Relaxed structures from a DFT study of CH3NCH adsorbed on W(110)

They can include metastable forms and reference structures, such as a clean host or a free molecule. Learned potentials proposed many of the starting structures, and made any amorphous part.

A slab (C2H4NW64), relaxed in rev-vdW-DF2 with the first 32 atoms held:
71
Lattice="10.9878 0 0 -3.6626 10.3594 0 0 0 22.5" pbc="T T F"
W 0 0 6
W 2.747 0 6
W 5.494 0 6
W 8.241 0 6
W -0.916 2.59 6
W 1.831 2.59 6
W 4.578 2.59 6
W 7.325 2.59 6
W -1.831 5.18 6
W 0.916 5.18 6
W 3.663 5.18 6
W 6.41 5.18 6
W -2.747 7.769 6
W 0 7.769 6
W 2.747 7.769 6
W 5.494 7.769 6
W 0.916 1.295 8.243
W 3.663 1.295 8.243
W 6.41 1.295 8.243
W 9.156 1.295 8.243
W 0 3.885 8.243
W 2.747 3.885 8.243
W 5.494 3.885 8.243
W 8.241 3.885 8.243
W -0.916 6.475 8.243
W 1.831 6.475 8.243
W 4.578 6.475 8.243
W 7.325 6.475 8.243
W -1.831 9.064 8.243
W 0.916 9.064 8.243
W 3.663 9.064 8.243
W 6.41 9.064 8.243
W 2.743 0.001 10.491
W 8.229 0.001 10.497
W 10.984 0.003 10.482
W 1.832 2.59 10.484
W 4.586 2.581 10.499
W 7.325 2.59 10.507
W 10.067 2.6 10.497
W -1.823 5.194 10.475
W 0.919 5.178 10.492
W 3.668 5.176 10.482
W 6.42 5.175 10.499
W 0.001 7.769 10.494
W 2.749 7.767 10.492
W 5.494 7.769 10.484
W 8.238 7.773 10.491
W 1.821 10.347 10.475
W 6.384 1.248 12.716
W 0.901 1.303 12.651
W 3.641 1.283 12.653
W 9.157 1.294 12.687
W 0.018 3.888 12.655
W 2.764 3.871 12.65
W 5.488 3.889 12.683
W 8.276 3.924 12.716
W -0.923 6.466 12.651
W 1.835 6.472 12.655
W 4.596 6.462 12.65
W 7.329 6.498 12.653
W 3.665 9.046 12.654
W -1.831 9.064 12.657
W 0.921 9.074 12.651
W 6.397 9.075 12.651
C 7.893 2.187 14.19
N 6.73 3.009 14.219
H 8.25 1.935 15.202
H 5.346 3.991 15.489
C 6.237 3.354 15.575
H 5.971 2.43 16.11
H 7.023 3.903 16.117

A slab (C2H4NW64), relaxed in rev-vdW-DF2 with the first 32 atoms held:
71
Lattice="10.9878 0 0 -3.6626 10.3594 0 0 0 22.5" pbc="T T F"
W 0 0 6
W 2.747 0 6
W 5.494 0 6
W 8.241 0 6
W -0.916 2.59 6
W 1.831 2.59 6
W 4.578 2.59 6
W 7.325 2.59 6
W -1.831 5.18 6
W 0.916 5.18 6
W 3.663 5.18 6
W 6.41 5.18 6
W -2.747 7.769 6
W 0 7.769 6
W 2.747 7.769 6
W 5.494 7.769 6
W 0.916 1.295 8.243
W 3.663 1.295 8.243
W 6.41 1.295 8.243
W 9.156 1.295 8.243
W 0 3.885 8.243
W 2.747 3.885 8.243
W 5.494 3.885 8.243
W 8.241 3.885 8.243
W -0.916 6.475 8.243
W 1.831 6.475 8.243
W 4.578 6.475 8.243
W 7.325 6.475 8.243
W -1.831 9.064 8.243
W 0.916 9.064 8.243
W 3.663 9.064 8.243
W 6.41 9.064 8.243
W 8.251 0.013 10.475
W -0.916 2.59 10.494
W 1.834 2.587 10.491
W 4.578 2.59 10.484
W 7.323 2.593 10.492
W 0.908 5.165 10.475
W 3.653 5.184 10.499
W 6.404 5.184 10.482
W 9.154 5.181 10.492
W -2.747 7.77 10.484
W 0.005 7.759 10.497
W 2.747 7.769 10.507
W 5.486 7.778 10.499
W -3.659 10.358 10.491
W -0.912 10.357 10.482
W 1.843 10.358 10.497
W 7.308 6.488 12.65
W 0.916 1.295 12.658
W 3.675 1.285 12.651
W 6.407 1.313 12.654
W 9.151 1.285 12.651
W 0.007 3.893 12.651
W 2.743 3.861 12.652
W 5.476 3.897 12.65
W 8.237 3.888 12.656
W 1.796 6.435 12.717
W -0.934 6.471 12.655
W 4.585 6.471 12.684
W -1.817 9.056 12.651
W 0.915 9.065 12.687
W 3.688 9.111 12.716
W 6.431 9.077 12.653
N 3.341 7.349 14.219
C 2.179 8.172 14.19
H 1.822 8.425 15.202
H 4.726 6.365 15.488
C 3.835 7.004 15.575
H 3.049 6.456 16.118
H 4.103 7.928 16.11

A slab (C2H4NW64), relaxed in rev-vdW-DF2 with the first 32 atoms held:
71
Lattice="10.9878 0 0 -3.6626 10.3594 0 0 0 22.5" pbc="T T F"
W 0 0 6
W 2.747 0 6
W 5.494 0 6
W 8.241 0 6
W -0.916 2.59 6
W 1.831 2.59 6
W 4.578 2.59 6
W 7.325 2.59 6
W -1.831 5.18 6
W 0.916 5.18 6
W 3.663 5.18 6
W 6.41 5.18 6
W -2.747 7.769 6
W 0 7.769 6
W 2.747 7.769 6
W 5.494 7.769 6
W 0.916 1.295 8.243
W 3.663 1.295 8.243
W 6.41 1.295 8.243
W 9.156 1.295 8.243
W 0 3.885 8.243
W 2.747 3.885 8.243
W 5.494 3.885 8.243
W 8.241 3.885 8.243
W -0.916 6.475 8.243
W 1.831 6.475 8.243
W 4.578 6.475 8.243
W 7.325 6.475 8.243
W -1.831 9.064 8.243
W 0.916 9.064 8.243
W 3.663 9.064 8.243
W 6.41 9.064 8.243
W 2.748 0 10.484
W 5.492 0.004 10.491
W 8.242 0 10.494
W 1.82 2.591 10.497
W 4.575 2.593 10.482
W 7.322 2.592 10.491
W 10.062 2.578 10.475
W -1.824 5.172 10.499
W 0.916 5.18 10.507
W 3.658 5.19 10.497
W 6.41 5.18 10.484
W -2.741 7.766 10.482
W 0.01 7.765 10.499
W 2.755 7.784 10.475
W 5.497 7.769 10.492
W -3.66 10.357 10.492
W 0.918 1.277 12.654
W 3.65 1.306 12.651
W 6.41 1.295 12.657
W 9.162 1.305 12.651
W -0.026 3.839 12.716
W 2.748 3.885 12.688
W 5.48 3.894 12.652
W 8.22 3.873 12.653
W -0.922 6.479 12.684
W 1.867 6.514 12.718
W 4.597 6.479 12.655
W 7.342 6.461 12.65
W -1.813 9.053 12.65
W 0.921 9.088 12.653
W 3.656 9.057 12.651
W 6.414 9.062 12.656
C 1.482 4.777 14.191
N 0.321 5.602 14.219
H 1.838 4.525 15.203
H -1.063 6.591 15.485
C -0.172 5.952 15.574
H -0.442 5.029 16.11
H 0.614 6.5 16.116
